Relaxed point defects in Zn2SiO4 (R-3)

Each is one defect in a periodic cell, named by the atoms that it adds and removes. Nearby atoms may have rearranged, and its site needn't be the most stable one. Unless it was free, the lattice is the bulk crystal's, which may come from another functional.

One interstitial H atom (HO48Si12Zn24, charge +1), loosely relaxed in HSE06:
85
Lattice="6.9717 4.0251 -6.1922 -6.9717 4.0251 -6.1922 0 8.0503 6.1922" pbc="T T T"
O -2.219 6.733 -10.059
O 2.239 6.794 -10.071
O -0.027 10.657 -10.082
Zn -1.639 5.742 -8.502
Zn 2.849 7.726 -8.484
Zn -1.201 10.657 -8.513
Zn 1.171 5.458 -6.977
Zn -2.829 8.311 -7.017
Zn 1.623 10.315 -6.941
O -0.301 10.603 -6.764
O -2.015 6.531 -6.744
O 2.305 7.065 -6.732
O -2.262 9.344 -5.468
Zn -4.17 3.829 -5.406
O -2.272 4.198 -5.44
O 0.029 5.453 -5.409
Si -1.586 5.67 -5.424
Zn 5.738 6.54 -5.432
Si 2.835 7.856 -5.406
O 4.456 7.992 -5.438
O 2.26 9.391 -5.399
Si -1.251 10.633 -5.435
O -2.187 11.957 -5.433
Zn -1.586 13.804 -5.415
O 4.625 4.954 -5.233
O -4.919 5.663 -5.201
O 0.357 13.603 -5.24
O -1.998 6.47 -4.063
O 2.319 7.125 -4.054
O -0.362 10.521 -4.081
Si 4.131 4.216 -3.876
Zn 1.225 5.519 -3.879
Zn -2.606 8.28 -3.936
Zn 1.575 10.371 -3.856
O 2.198 12.214 -3.924
Si 1.254 13.54 -3.886
O 2.511 4.065 -3.831
Si -5.414 6.325 -3.827
O -0.32 2.473 -3.665
O 4.98 10.564 -3.665
O -4.688 7.866 -3.583
O -4.619 11.086 -3.647
O 4.65 5.028 -2.554
O 0.313 13.552 -2.552
O -4.988 5.491 -2.51
H -4.597 7.973 -2.541
O 4.69 8.244 -2.351
Si -1.258 2.529 -2.329
O -2.187 3.868 -2.339
Zn -1.561 5.698 -2.316
Zn 2.785 7.844 -2.306
Si 5.384 9.713 -2.328
Zn -1.19 10.626 -2.319
Si -4.122 11.899 -2.313
O -2.505 12.042 -2.327
O -2.262 8.978 -2.174
O 0.371 5.529 -2.121
O 1.971 9.608 -2.122
O -4.463 8.086 -1.063
O -0.358 2.454 -0.977
O 5.012 10.53 -0.979
O -4.64 11.152 -0.963
Zn 1.575 2.328 -0.793
Si 1.26 5.493 -0.766
O -2.238 6.721 -0.791
O 2.251 6.787 -0.762
Si -2.816 8.239 -0.841
Zn -5.775 9.584 -0.773
Si 1.58 10.414 -0.767
O -0.039 10.629 -0.761
O 2.257 11.893 -0.764
Zn 4.16 12.278 -0.788
O 2.2 4.165 -0.68
O -2.428 9.052 0.508
O 0.29 5.526 0.555
O 2.028 9.575 0.56
Zn -1.682 5.717 0.778
Zn 2.847 7.798 0.783
Zn -1.204 10.619 0.784
Zn 1.109 5.596 2.282
Zn -2.83 8.311 2.295
Zn 1.642 10.37 2.305
O 0.034 5.436 3.863
O -2.289 9.313 3.859
O 2.228 9.38 3.873

One interstitial H atom (HO48Si12Zn24, atomic moments summing to 0.5 μB), relaxed in HSE06:
85
Lattice="6.9717 4.0251 -6.1922 -6.9717 4.0251 -6.1922 0 8.0503 6.1922" pbc="T T T"
O -2.23 6.725 -10.072
O 2.255 6.779 -10.072
O -0.037 10.64 -10.072
Zn -1.656 5.728 -8.509
Zn 2.831 7.775 -8.509
Zn -1.189 10.642 -8.511
Zn 1.18 5.46 -6.995
Zn -2.829 8.316 -6.995
Zn 1.639 10.36 -6.995
O -2.024 6.525 -6.756
O 2.33 7.054 -6.755
O -0.315 10.562 -6.758
Zn -4.173 3.81 -5.421
O -2.271 4.208 -5.441
O 0.033 5.458 -5.431
Si -1.585 5.683 -5.426
Zn 5.749 6.558 -5.422
Si 2.836 7.858 -5.425
O 4.456 8.01 -5.442
O -2.267 9.314 -5.43
O 2.215 9.369 -5.431
Si -1.263 10.602 -5.427
O -2.201 11.933 -5.443
Zn -1.585 13.777 -5.42
O 4.639 4.957 -5.238
O -5.004 5.571 -5.237
O 0.354 13.606 -5.237
O -1.973 6.491 -4.072
O 2.334 7.115 -4.071
O -0.369 10.536 -4.074
O 2.511 4.069 -3.874
Si 4.132 4.215 -3.885
Zn 1.218 5.521 -3.89
Si -5.392 6.382 -3.885
O -4.704 7.857 -3.872
Zn -2.8 8.253 -3.89
Zn 1.57 10.366 -3.89
O 2.185 12.21 -3.869
Si 1.25 13.541 -3.884
O -0.308 2.519 -3.661
O 4.942 10.553 -3.659
O -4.643 11.072 -3.66
O 4.64 5.017 -2.555
O -4.954 5.539 -2.555
O 0.3 13.582 -2.554
Si -1.258 2.555 -2.331
O -2.195 3.886 -2.343
Zn -1.582 5.731 -2.32
Zn 2.79 7.837 -2.319
O 4.693 8.234 -2.345
Si 5.382 9.708 -2.33
Zn -1.223 10.576 -2.322
Si -4.137 11.879 -2.331
O -2.516 12.028 -2.345
O 0.357 5.558 -2.143
O -2.339 8.981 -2.142
O 1.962 9.599 -2.141
O -0.364 2.481 -0.979
O 5.002 10.522 -0.978
O -4.645 11.139 -0.978
Zn 1.575 2.311 -0.793
O 2.198 4.155 -0.787
Si 1.253 5.479 -0.791
O -2.225 6.734 -0.777
O 2.249 6.775 -0.777
O -4.472 8.084 -0.786
Si -2.854 8.242 -0.791
Zn -5.759 9.544 -0.793
Si 1.585 10.417 -0.79
O -0.034 10.643 -0.781
O 2.268 11.893 -0.781
Zn 4.174 12.284 -0.794
O 0.303 5.489 0.539
O -2.369 9.062 0.538
O 2.037 9.581 0.54
Zn -1.65 5.733 0.781
Zn 2.825 7.778 0.781
Zn -1.186 10.635 0.78
H -0.069 7.999 1.182
Zn 1.181 5.449 2.296
Zn -2.842 8.32 2.295
Zn 1.65 10.371 2.296
O 0.026 5.448 3.856
O -2.266 9.32 3.854
O 2.221 9.367 3.854

One interstitial H atom (HO48Si12Zn24, charge -1), relaxed in HSE06:
85
Lattice="6.9717 4.0251 -6.1922 -6.9717 4.0251 -6.1922 0 8.0503 6.1922" pbc="T T T"
O -2.189 6.734 -10.054
O 2.24 6.835 -10.072
O -0.036 10.622 -10.083
Zn -1.596 5.713 -8.505
Zn 2.85 7.793 -8.513
Zn -1.14 10.582 -8.496
Zn 1.246 5.456 -6.998
Zn -2.807 8.315 -7.007
Zn 1.678 10.384 -7.002
O -1.971 6.539 -6.764
O 2.421 7.047 -6.748
O -0.272 10.559 -6.744
O 2.186 9.363 -5.453
Zn -4.139 3.789 -5.445
O -2.248 4.239 -5.444
O 0.075 5.484 -5.441
Si -1.545 5.701 -5.424
Zn 5.739 6.662 -5.442
Si 2.906 7.904 -5.43
O 4.512 8.153 -5.439
O -2.205 9.297 -5.445
Si -1.193 10.583 -5.398
O 4.678 4.981 -5.254
O -4.98 5.573 -5.256
O -2.159 11.897 -5.339
Zn -1.531 13.734 -5.35
O 0.41 13.571 -5.241
O -1.937 6.506 -4.069
O 2.427 7.116 -4.082
O -0.263 10.521 -4.068
O 2.541 4.075 -3.912
Si 4.164 4.222 -3.91
Zn 1.26 5.548 -3.9
Si -5.387 6.386 -3.91
O -4.727 7.876 -3.923
Zn -2.82 8.249 -3.928
Zn 1.759 10.413 -3.858
O 2.339 12.253 -3.905
Si 1.34 13.524 -3.901
O -0.3 2.554 -3.682
O -4.638 11.061 -3.665
O 4.416 10.277 -3.451
O 4.658 5.005 -2.566
O -4.937 5.557 -2.575
O 0.367 13.529 -2.569
Zn -1.174 10.581 -2.351
Si -1.245 2.562 -2.348
O -2.178 3.897 -2.347
Zn -1.587 5.762 -2.274
Zn 2.775 7.811 -2.302
Si -4.13 11.887 -2.348
O -2.506 12.03 -2.332
O 0.37 5.567 -2.162
O -2.363 9.036 -2.225
Si 5.23 9.612 -2.23
O 4.681 8.089 -2.08
O 1.889 9.536 -2.114
O -0.351 2.488 -0.993
O -4.698 11.179 -1.002
O -4.554 8.142 -0.944
Si -2.937 8.34 -0.872
Zn -5.843 9.592 -0.86
O 4.988 10.475 -0.868
Zn 1.583 2.296 -0.81
O 2.225 4.138 -0.841
Si 1.253 5.445 -0.799
O -2.313 6.823 -0.81
Si 1.575 10.394 -0.777
O -0.035 10.666 -0.765
O 2.293 11.857 -0.785
Zn 4.206 12.27 -0.822
O 2.233 6.749 -0.747
O -2.578 9.27 0.411
O 0.291 5.382 0.509
O 2.029 9.552 0.548
Zn 2.864 7.764 0.777
Zn -1.214 10.623 0.769
Zn -1.585 6.046 0.893
H -0.971 7.628 1.501
Zn -2.528 8.224 2.193
Zn 1.123 5.474 2.28
Zn 1.65 10.385 2.277
O -0.105 5.501 3.792
O -2.225 9.307 3.825
O 2.245 9.383 3.822
